Relaxed crystal structures

UNiAl (P-62m), relaxed in r2SCAN:
{"group": "P-62m", "cell": {"a": 6.767, "c": 3.985}, "sites": [["U", "3f", 0.4289, 0, 0], ["Ni", "1a", 0, 0, 0], ["Ni", "2d", "1/3", "2/3", 0.5], ["Al", "3g", 0.7688, 0, 0.5]]}

UFeAl (P-62m), relaxed in r2SCAN:
{"group": "P-62m", "cell": {"a": 6.562, "c": 4.164}, "sites": [["U", "3f", 0.4266, 0, 0], ["Fe", "1a", 0, 0, 0], ["Fe", "2d", "1/3", "2/3", 0.5], ["Al", "3g", 0.767, 0, 0.5]]}

UFeAl (Cmcm), relaxed in r2SCAN:
{"group": "Cmcm", "cell": {"a": 5.474, "b": 8.976, "c": 8.162}, "sites": [["U", "8f", 0, 0.3532, 0.074], ["Al", "4a", 0, 0, 0], ["Al", "4c", 0, 0.8261, 0.25], ["Fe", "8g", 0.2481, 0.09, 0.25]]}

UGaAl (P6/mmm), relaxed in r2SCAN:
{"group": "P6/mmm", "cell": {"a": 4.489, "c": 7.314}, "sites": [["U", "2e", 0, 0, 0.2516], ["Al", "2c", "1/3", "2/3", 0], ["Ga", "2d", "1/3", "2/3", 0.5]]}

UAlSi (P6/mmm), relaxed in r2SCAN:
{"group": "P6/mmm", "cell": {"a": 4.236, "c": 7.877}, "sites": [["U", "2e", 0, 0, 0.2644], ["Al", "2c", "1/3", "2/3", 0], ["Si", "2d", "1/3", "2/3", 0.5]]}

UAlSi (P6/mmm), relaxed in PBE:
{"group": "P6/mmm", "cell": {"a": 4.253, "c": 7.54}, "sites": [["U", "2e", 0, 0, 0.2682], ["Al", "2c", "1/3", "2/3", 0], ["Si", "2d", "1/3", "2/3", 0.5]]}

UAlSi (I-4m2), relaxed in r2SCAN:
{"group": "I-4m2", "cell": {"a": 4.102, "c": 14.686}, "sites": [["U", "2a", 0, 0, 0], ["U", "2c", 0, 0.5, 0.25], ["Al", "4e", 0, 0, 0.4153], ["Si", "4f", 0, 0.5, 0.67]]}

UOsAl (Cmcm), relaxed in r2SCAN:
{"group": "Cmcm", "cell": {"a": 5.694, "b": 8.839, "c": 8.303}, "sites": [["U", "8f", 0, 0.3523, 0.0727], ["Al", "4a", 0, 0, 0], ["Al", "4c", 0, 0.8263, 0.25], ["Os", "8g", 0.2443, 0.0893, 0.25]]}

UMnAl (Imma), relaxed in r2SCAN:
{"group": "Imma", "cell": {"a": 5.532, "b": 5.103, "c": 7.382}, "sites": [["U", "4e", 0, 0.25, 0.5989], ["Al", "4a", 0, 0, 0], ["Mn", "4c", 0.25, 0.25, 0.25]]}

UBeAl (C2/m), relaxed in r2SCAN:
{"group": "C2/m", "cell": {"a": 8.621, "b": 5.36, "c": 5.154, "beta": 123.86}, "sites": [["U", "4i", 0.3947, 0, 0.6115], ["Be", "4e", 0.25, 0.25, 0], ["Al", "2a", 0, 0, 0], ["Al", "2c", 0, 0, 0.5]]}

UBeAl (C2/m), no spin, relaxed in r2SCAN:
{"group": "C2/m", "cell": {"a": 8.553, "b": 5.345, "c": 5.074, "beta": 123.56}, "sites": [["U", "4i", 0.3982, 0, 0.6038], ["Be", "4e", 0.25, 0.25, 0], ["Al", "2a", 0, 0, 0], ["Al", "2c", 0, 0, 0.5]]}

UAlSi (P-6m2), relaxed in r2SCAN:
{"group": "P-6m2", "cell": {"a": 4.242, "c": 15.697}, "sites": [["U", "2g", 0, 0, 0.1307], ["U", "2g", 0, 0, 0.3826], ["Al", "1c", "1/3", "2/3", 0], ["Al", "1e", "2/3", "1/3", 0], ["Al", "2h", "1/3", "2/3", 0.2528], ["Si", "2i", "2/3", "1/3", 0.2539], ["Si", "1d", "1/3", "2/3", 0.5], ["Si", "1f", "2/3", "1/3", 0.5]]}

UAlSi (I41md), relaxed in r2SCAN:
{"group": "I4_1md", "cell": {"a": 4.111, "c": 14.644}, "sites": [["U", "4a", 0, 0, 0], ["Al", "4a", 0, 0, 0.4161], ["Si", "4a", 0, 0, 0.581]]}

UAlSi (P63/mmc), relaxed in r2SCAN:
{"group": "P6_3/mmc", "cell": {"a": 4.196, "c": 7.989}, "sites": [["U", "2a", 0, 0, 0], ["Al", "2c", "1/3", "2/3", 0.25], ["Si", "2d", "1/3", "2/3", 0.75]]}
